Relaxed crystal structures

Na2NiVF7 (Imma), relaxed in r2SCAN:
{"group": "Imma", "cell": {"a": 7.206, "b": 10.248, "c": 7.421}, "sites": [["Na", "4a", 0, 0, 0], ["Na", "4c", 0.25, 0.25, 0.25], ["Ni", "4d", 0.25, 0.25, 0.75], ["V", "4b", 0, 0, 0.5], ["F", "4e", 0, 0.25, 0.8526], ["F", "8h", 0, 0.0921, 0.2699], ["F", "16j", 0.2019, 0.1163, 0.5622]]}

NaNiO2 (C2/m), relaxed in r2SCAN:
{"group": "C2/m", "cell": {"a": 5.335, "b": 2.823, "c": 5.553, "beta": 110.85}, "sites": [["Ni", "2a", 0, 0, 0], ["Na", "2d", 0, 0.5, 0.5], ["O", "4i", 0.2865, 0, 0.8036]]}

Na2NiF4 (P21/c), relaxed in r2SCAN:
{"group": "P2_1/c", "cell": {"a": 6.313, "b": 5.376, "c": 5.583, "beta": 113.91}, "sites": [["Ni", "2a", 0, 0, 0], ["Na", "4e", 0.299, 0.5063, 0.2015], ["F", "4e", 0.329, 0.9093, 0.1197], ["F", "4e", 0.0686, 0.1969, 0.3304]]}

NiF4 (Cmce), no spin, relaxed in r2SCAN:
{"group": "Cmce", "cell": {"a": 5.084, "b": 9.767, "c": 4.436}, "sites": [["Ni", "4a", 0, 0, 0], ["F", "8e", 0.25, 0.073, 0.25], ["F", "8f", 0, 0.1535, 0.803]]}

Na2NiF4 (P21/c), relaxed in r2SCAN+U:
{"group": "P2_1/c", "cell": {"a": 6.321, "b": 5.379, "c": 5.601, "beta": 113.85}, "sites": [["Ni", "2a", 0, 0, 0], ["Na", "4e", 0.3003, 0.5057, 0.2032], ["F", "4e", 0.3288, 0.907, 0.1177], ["F", "4e", 0.0713, 0.1942, 0.3338]]}

NaNiF3 (Cmcm), relaxed in r2SCAN:
{"group": "Cmcm", "cell": {"a": 3.006, "b": 9.948, "c": 7.333}, "sites": [["Ni", "4a", 0, 0, 0], ["Na", "4c", 0, 0.2532, 0.25], ["F", "4c", 0, 0.9234, 0.25], ["F", "8f", 0, 0.6291, 0.058]]}
